Relaxed structures: R-3m Ba3As2O8(0001) on P63mc GaN(11-20)

2 cells of Ba3As2O8(0001) on 2 of GaN(11-20), with [1-210] along [1-100]; the film is strained by +4.0% and −4.2% in the plane and +0.5% along its normal. The learned potential PET-MAD placed the film on the substrate, for up to three pairs of terminations. DFT then relaxed up to 6 Å on each side of the interface, with the rest of the substrate held and the rest of the film rigid, and the same atoms of each slab alone.

The interface (12 As, 18 Ba, 48 Ga, 48 N and 48 O atoms), relaxed in r2SCAN+rVV10:
174
Lattice="0 5.512 0 -10.3655 0 0 0 0 53.76" pbc="T T F"
N -7.115 0.934 7.321
N -1.933 0.934 7.321
N -9.708 4.575 7.321
N -4.525 4.575 7.321
Ga -5.309 0.725 7.549
Ga -0.126 0.725 7.549
Ga -7.901 4.783 7.547
Ga -2.718 4.783 7.547
N -9.723 1.835 8.908
N -4.54 1.835 8.908
Ga -7.774 1.857 8.869
Ga -2.591 1.857 8.869
N -7.133 3.675 8.908
Ga -5.184 3.653 8.869
N -1.95 3.675 8.908
Ga -0.002 3.653 8.869
N -7.143 0.927 10.497
Ga -5.188 0.911 10.525
N -1.96 0.927 10.497
Ga -0.005 0.911 10.525
N -9.734 4.583 10.497
Ga -7.779 4.6 10.525
N -4.551 4.583 10.497
Ga -2.597 4.6 10.525
N -9.727 1.837 12.092
Ga -7.774 1.837 12.092
N -4.544 1.837 12.092
Ga -2.592 1.837 12.092
N -7.135 3.675 12.092
Ga -5.183 3.675 12.092
N -1.953 3.675 12.092
Ga 0 3.675 12.092
N -7.135 0.919 13.683
Ga -5.183 0.919 13.683
N -1.953 0.919 13.683
Ga 0 0.919 13.683
N -9.727 4.593 13.683
Ga -7.774 4.593 13.683
N -4.544 4.593 13.683
Ga -2.592 4.593 13.683
N -9.727 1.837 15.274
Ga -7.774 1.837 15.274
N -4.544 1.837 15.274
Ga -2.592 1.837 15.274
N -7.135 3.675 15.274
Ga -5.183 3.675 15.274
N -1.953 3.675 15.274
Ga 0 3.675 15.274
N -7.135 0.919 16.865
Ga -5.183 0.919 16.865
N -1.953 0.919 16.865
Ga 0 0.919 16.865
N -9.727 4.593 16.865
Ga -7.774 4.593 16.865
N -4.544 4.593 16.865
Ga -2.592 4.593 16.865
N -9.727 1.837 18.456
Ga -7.774 1.837 18.456
N -4.544 1.837 18.456
Ga -2.592 1.837 18.456
N -7.135 3.675 18.456
Ga -5.183 3.675 18.456
N -1.953 3.675 18.456
Ga 0 3.675 18.456
Ga -10.355 0.909 20.048
N -7.133 0.92 20.035
N -1.94 0.894 20.002
Ga -7.778 4.596 20.044
Ga -2.596 4.582 20.043
Ga -5.184 0.92 20.051
N -9.73 4.58 20.071
N -4.549 4.592 20.065
Ga -2.595 1.829 21.529
N -9.724 1.821 21.634
N -4.545 1.841 21.634
Ga -7.779 1.867 21.586
N -7.14 3.704 21.637
N -1.963 3.659 21.621
Ga -5.182 3.689 21.685
Ga -0.006 3.66 21.686
N -1.908 0.854 23.101
N -7.128 0.964 23.208
Ga -2.606 4.586 23.247
Ga -7.787 4.657 23.231
Ga -10.332 0.884 23.271
Ga -5.192 0.936 23.282
N -9.739 4.556 23.329
N -4.558 4.619 23.311
Ga -2.747 2.003 24.284
Ga -7.901 2.155 24.486
N -9.665 1.797 24.796
N -4.502 1.893 24.786
N -1.974 3.611 24.764
N -7.139 3.794 24.806
Ga -0.113 3.507 24.899
Ga -5.268 3.637 24.902
O -10.342 3.889 26.928
O -5.18 4.104 26.916
Ba -7.974 5.387 26.97
Ba -2.808 2.596 27.232
O -5.39 1.226 27.666
O -0.199 1.232 27.667
O -8.093 2.571 27.671
O -2.926 5.391 27.719
As -9.745 2.648 27.996
As -4.584 5.317 28.002
O -10.039 3.065 29.615
O -4.868 4.871 29.615
O -8.016 5.442 29.56
O -2.857 2.427 29.683
Ba -6.353 2.604 29.657
Ba -1.133 5.376 29.673
As -8.082 5.373 31.236
As -2.91 2.569 31.346
O -7.257 1.209 31.845
O -7.339 3.979 31.835
O -9.7 5.421 31.775
O -2.075 1.227 31.947
O -4.532 2.549 31.857
O -2.145 3.981 31.859
Ba -9.845 2.594 32.386
Ba -4.662 5.35 32.386
Ba -6.424 2.591 34.039
Ba -1.241 5.347 34.039
O -8.908 1.205 34.586
O -3.788 1.23 34.596
O -8.971 3.986 34.596
O -3.725 3.961 34.586
O -1.347 2.613 34.664
O -6.53 5.369 34.664
As -2.967 2.585 35.206
As -8.149 5.341 35.206
O -6.324 2.604 36.626
O -1.142 5.36 36.626
Ba -9.861 2.592 36.762
Ba -4.679 5.348 36.762
O -3.033 2.578 36.9
O -8.216 5.334 36.9
As -6.389 2.598 38.319
As -1.206 5.354 38.319
O -5.63 1.222 38.941
O -0.384 1.196 38.928
O -8.008 2.571 38.861
O -5.566 3.952 38.928
O -0.447 3.978 38.941
O -2.825 5.327 38.861
Ba -2.935 2.594 39.486
Ba -8.118 5.35 39.486
Ba -9.879 2.591 41.14
Ba -4.696 5.347 41.14
O -7.243 1.23 41.697
O -1.998 1.205 41.687
O -7.181 3.961 41.687
O -2.06 3.986 41.697
O -4.803 2.613 41.765
O -9.985 5.369 41.765
As -6.423 2.585 42.283
As -1.24 5.341 42.283
O -9.737 2.606 43.7
O -4.554 5.362 43.7
Ba -2.991 2.588 43.903
Ba -8.174 5.344 43.903
O -6.489 2.581 43.973
O -1.306 5.337 43.973
As -9.857 2.592 45.393
As -4.674 5.348 45.393
O -1.118 2.595 45.897
O -6.301 5.351 45.897
O -9.113 1.216 46.024
O -3.912 1.195 46.041
O -9.095 3.951 46.041
O -3.93 3.972 46.024
Ba -6.441 2.594 46.431
Ba -1.258 5.35 46.431

The strained slab of R-3m Ba3As2O8(0001) alone (12 As, 18 Ba and 48 O atoms), relaxed in r2SCAN+rVV10:
78
Lattice="0 5.512 0 -10.3655 0 0 0 0 33.6" pbc="T T F"
Ba -2.88 2.568 7.144
Ba -8.045 5.326 7.145
O -0.371 1.347 7.473
O -5.532 4.076 7.482
O -5.297 1.285 7.556
O -0.091 4.065 7.566
O -8.223 2.494 7.665
O -3.039 5.258 7.666
As -9.848 2.608 8.16
As -4.664 5.355 8.162
O -2.851 2.546 9.604
O -8.023 5.302 9.605
Ba -6.335 2.625 9.672
Ba -1.151 5.394 9.668
O -9.982 2.54 9.848
O -4.798 5.301 9.85
As -2.911 2.594 11.293
As -8.091 5.346 11.293
O -4.532 2.591 11.807
O -2.128 3.981 11.848
O -9.713 5.346 11.804
O -7.308 1.22 11.853
O -2.112 1.236 11.898
O -7.297 3.985 11.898
Ba -9.859 2.593 12.426
Ba -4.676 5.349 12.426
Ba -6.437 2.59 14.08
Ba -1.254 5.346 14.08
O -8.922 1.204 14.626
O -3.801 1.229 14.637
O -8.984 3.985 14.637
O -3.739 3.96 14.626
O -1.361 2.612 14.705
O -6.544 5.368 14.705
As -2.98 2.585 15.246
As -8.163 5.341 15.246
O -6.338 2.603 16.666
O -1.155 5.359 16.666
Ba -9.875 2.592 16.803
Ba -4.692 5.348 16.803
O -3.047 2.577 16.94
O -8.23 5.333 16.94
As -6.402 2.597 18.36
As -1.22 5.353 18.36
O -8.021 2.571 18.902
O -2.839 5.327 18.902
O -5.643 1.222 18.981
O -0.397 1.196 18.969
O -5.58 3.952 18.969
O -0.461 3.978 18.981
Ba -2.948 2.593 19.527
Ba -8.131 5.349 19.527
Ba -9.892 2.59 21.181
Ba -4.71 5.346 21.181
O -7.257 1.229 21.738
O -2.011 1.204 21.727
O -7.194 3.96 21.727
O -2.074 3.985 21.738
O -4.816 2.612 21.806
O -9.999 5.368 21.806
As -6.436 2.584 22.323
As -1.254 5.34 22.323
O -9.751 2.605 23.741
O -4.568 5.361 23.741
Ba -3.005 2.587 23.943
Ba -8.187 5.343 23.943
O -6.502 2.581 24.014
O -1.319 5.337 24.014
As -9.87 2.592 25.433
As -4.688 5.348 25.433
O -1.132 2.595 25.937
O -6.314 5.351 25.937
O -9.126 1.215 26.065
O -3.926 1.195 26.082
O -9.108 3.951 26.082
O -3.943 3.971 26.065
Ba -6.455 2.594 26.472
Ba -1.272 5.35 26.472
